Relaxed structures: BaMgAg2V2O8

A uniaxial stress strained BaMgAg2V2O8 along [0001]. Positive strain is tensile. The atoms and the rest of the lattice relaxed, so that the only stress is the imposed one.

BaMgAg2V2O8 (P-3), relaxed in HSE06 (VASP):
{"group": "P-3", "cell": {"a": 5.52, "c": 7.26}, "sites": [["Ag", "2d", "1/3", "2/3", 0.3138], ["Ba", "1a", 0, 0, 0], ["Mg", "1b", 0, 0, 0.5], ["O", "2d", "1/3", "2/3", 0.9784], ["O", "6g", 0.094, 0.3347, 0.6764], ["V", "2d", "1/3", "2/3", 0.7488]]}

BaMgAg2V2O8 (P-3), relaxed in PBEsol (VASP):
{"group": "P-3", "cell": {"a": 5.466, "c": 7.196}, "sites": [["Ag", "2d", "1/3", "2/3", 0.3115], ["Ba", "1a", 0, 0, 0], ["Mg", "1b", 0, 0, 0.5], ["O", "2d", "1/3", "2/3", 0.9811], ["O", "6g", 0.0797, 0.3303, 0.6765], ["V", "2d", "1/3", "2/3", 0.7473]]}

BaMgAg2V2O8 (P-3), -1.6% uniaxial strain along [0001], relaxed in HSE06 (VASP):
{"group": "P-3", "cell": {"a": 5.542, "c": 7.147}, "sites": [["Ag", "2d", "1/3", "2/3", 0.3195], ["Ba", "1a", 0, 0, 0], ["Mg", "1b", 0, 0, 0.5], ["O", "2d", "1/3", "2/3", 0.9835], ["O", "6g", 0.0966, 0.3355, 0.677], ["V", "2d", "1/3", "2/3", 0.7506]]}

BaMgAg2V2O8 (P-3), -1.6% uniaxial strain along [0001], relaxed in PBEsol (VASP):
{"group": "P-3", "cell": {"a": 5.488, "c": 7.081}, "sites": [["Ag", "2d", "1/3", "2/3", 0.3179], ["Ba", "1a", 0, 0, 0], ["Mg", "1b", 0, 0, 0.5], ["O", "2d", "1/3", "2/3", 0.9858], ["O", "6g", 0.0813, 0.3312, 0.6768], ["V", "2d", "1/3", "2/3", 0.7485]]}

BaMgAg2V2O8 (P-3), -1.6% uniaxial strain along [0001], relaxed in r2SCAN (VASP):
{"group": "P-3", "cell": {"a": 5.532, "c": 7.095}, "sites": [["Ag", "2d", "1/3", "2/3", 0.323], ["Ba", "1a", 0, 0, 0], ["Mg", "1b", 0, 0, 0.5], ["O", "2d", "1/3", "2/3", 0.9873], ["O", "6g", 0.0912, 0.3332, 0.6756], ["V", "2d", "1/3", "2/3", 0.7501]]}

BaMgAg2V2O8 (P-3), -0.8% uniaxial strain along [0001], relaxed in HSE06 (VASP):
{"group": "P-3", "cell": {"a": 5.531, "c": 7.205}, "sites": [["Ag", "2d", "1/3", "2/3", 0.3165], ["Ba", "1a", 0, 0, 0], ["Mg", "1b", 0, 0, 0.5], ["O", "2d", "1/3", "2/3", 0.9808], ["O", "6g", 0.0952, 0.335, 0.6767], ["V", "2d", "1/3", "2/3", 0.7496]]}

BaMgAg2V2O8 (P-3), -0.8% uniaxial strain along [0001], relaxed in PBEsol (VASP):
{"group": "P-3", "cell": {"a": 5.477, "c": 7.138}, "sites": [["Ag", "2d", "1/3", "2/3", 0.3147], ["Ba", "1a", 0, 0, 0], ["Mg", "1b", 0, 0, 0.5], ["O", "2d", "1/3", "2/3", 0.9834], ["O", "6g", 0.0804, 0.3307, 0.6767], ["V", "2d", "1/3", "2/3", 0.7479]]}

BaMgAg2V2O8 (P-3), -0.8% uniaxial strain along [0001], relaxed in r2SCAN (VASP):
{"group": "P-3", "cell": {"a": 5.521, "c": 7.153}, "sites": [["Ag", "2d", "1/3", "2/3", 0.3199], ["Ba", "1a", 0, 0, 0], ["Mg", "1b", 0, 0, 0.5], ["O", "2d", "1/3", "2/3", 0.9844], ["O", "6g", 0.0899, 0.3327, 0.6753], ["V", "2d", "1/3", "2/3", 0.749]]}

BaMgAg2V2O8 (P-3), +0.8% uniaxial strain along [0001], relaxed in HSE06 (VASP):
{"group": "P-3", "cell": {"a": 5.509, "c": 7.321}, "sites": [["Ag", "2d", "1/3", "2/3", 0.3109], ["Ba", "1a", 0, 0, 0], ["Mg", "1b", 0, 0, 0.5], ["O", "2d", "1/3", "2/3", 0.9758], ["O", "6g", 0.0929, 0.3343, 0.6761], ["V", "2d", "1/3", "2/3", 0.748]]}

BaMgAg2V2O8 (P-3), +0.8% uniaxial strain along [0001], relaxed in PBEsol (VASP):
{"group": "P-3", "cell": {"a": 5.455, "c": 7.254}, "sites": [["Ag", "2d", "1/3", "2/3", 0.3081], ["Ba", "1a", 0, 0, 0], ["Mg", "1b", 0, 0, 0.5], ["O", "2d", "1/3", "2/3", 0.979], ["O", "6g", 0.0791, 0.3299, 0.6763], ["V", "2d", "1/3", "2/3", 0.7468]]}

BaMgAg2V2O8 (P-3), +0.8% uniaxial strain along [0001], relaxed in r2SCAN (VASP):
{"group": "P-3", "cell": {"a": 5.499, "c": 7.268}, "sites": [["Ag", "2d", "1/3", "2/3", 0.3143], ["Ba", "1a", 0, 0, 0], ["Mg", "1b", 0, 0, 0.5], ["O", "2d", "1/3", "2/3", 0.9798], ["O", "6g", 0.088, 0.3319, 0.6749], ["V", "2d", "1/3", "2/3", 0.7477]]}

BaMgAg2V2O8 (P-3), +1.6% uniaxial strain along [0001], relaxed in HSE06 (VASP):
{"group": "P-3", "cell": {"a": 5.499, "c": 7.379}, "sites": [["Ag", "2d", "1/3", "2/3", 0.3081], ["Ba", "1a", 0, 0, 0], ["Mg", "1b", 0, 0, 0.5], ["O", "2d", "1/3", "2/3", 0.9734], ["O", "6g", 0.0918, 0.334, 0.6758], ["V", "2d", "1/3", "2/3", 0.7472]]}

BaMgAg2V2O8 (P-3), +1.6% uniaxial strain along [0001], relaxed in PBEsol (VASP):
{"group": "P-3", "cell": {"a": 5.445, "c": 7.311}, "sites": [["Ag", "2d", "1/3", "2/3", 0.3048], ["Ba", "1a", 0, 0, 0], ["Mg", "1b", 0, 0, 0.5], ["O", "2d", "1/3", "2/3", 0.9769], ["O", "6g", 0.0785, 0.3295, 0.6762], ["V", "2d", "1/3", "2/3", 0.7464]]}

BaMgAg2V2O8 (P-3), +1.6% uniaxial strain along [0001], relaxed in r2SCAN (VASP):
{"group": "P-3", "cell": {"a": 5.489, "c": 7.326}, "sites": [["Ag", "2d", "1/3", "2/3", 0.3114], ["Ba", "1a", 0, 0, 0], ["Mg", "1b", 0, 0, 0.5], ["O", "2d", "1/3", "2/3", 0.9775], ["O", "6g", 0.0872, 0.3316, 0.6747], ["V", "2d", "1/3", "2/3", 0.7471]]}

BaMgAg2V2O8 (P-3), +1.6% uniaxial strain along [0001], other dimensions held, relaxed in HSE06 (VASP):
{"group": "P-3", "cell": {"a": 5.52, "c": 7.379}, "sites": [["Ag", "2d", "1/3", "2/3", 0.308], ["Ba", "1a", 0, 0, 0], ["Mg", "1b", 0, 0, 0.5], ["O", "2d", "1/3", "2/3", 0.9733], ["O", "6g", 0.0927, 0.3348, 0.6758], ["V", "2d", "1/3", "2/3", 0.747]]}

BaMgAg2V2O8 (P-3), +1.6% uniaxial strain along [0001], other dimensions held, relaxed in PBEsol (VASP):
{"group": "P-3", "cell": {"a": 5.466, "c": 7.311}, "sites": [["Ag", "2d", "1/3", "2/3", 0.3051], ["Ba", "1a", 0, 0, 0], ["Mg", "1b", 0, 0, 0.5], ["O", "2d", "1/3", "2/3", 0.9768], ["O", "6g", 0.0792, 0.3304, 0.6762], ["V", "2d", "1/3", "2/3", 0.7463]]}

BaMgAg2V2O8 (P-3), +1.6% uniaxial strain along [0001], other dimensions held, relaxed in r2SCAN (VASP):
{"group": "P-3", "cell": {"a": 5.51, "c": 7.326}, "sites": [["Ag", "2d", "1/3", "2/3", 0.3115], ["Ba", "1a", 0, 0, 0], ["Mg", "1b", 0, 0, 0.5], ["O", "2d", "1/3", "2/3", 0.9774], ["O", "6g", 0.0879, 0.3323, 0.6747], ["V", "2d", "1/3", "2/3", 0.7469]]}
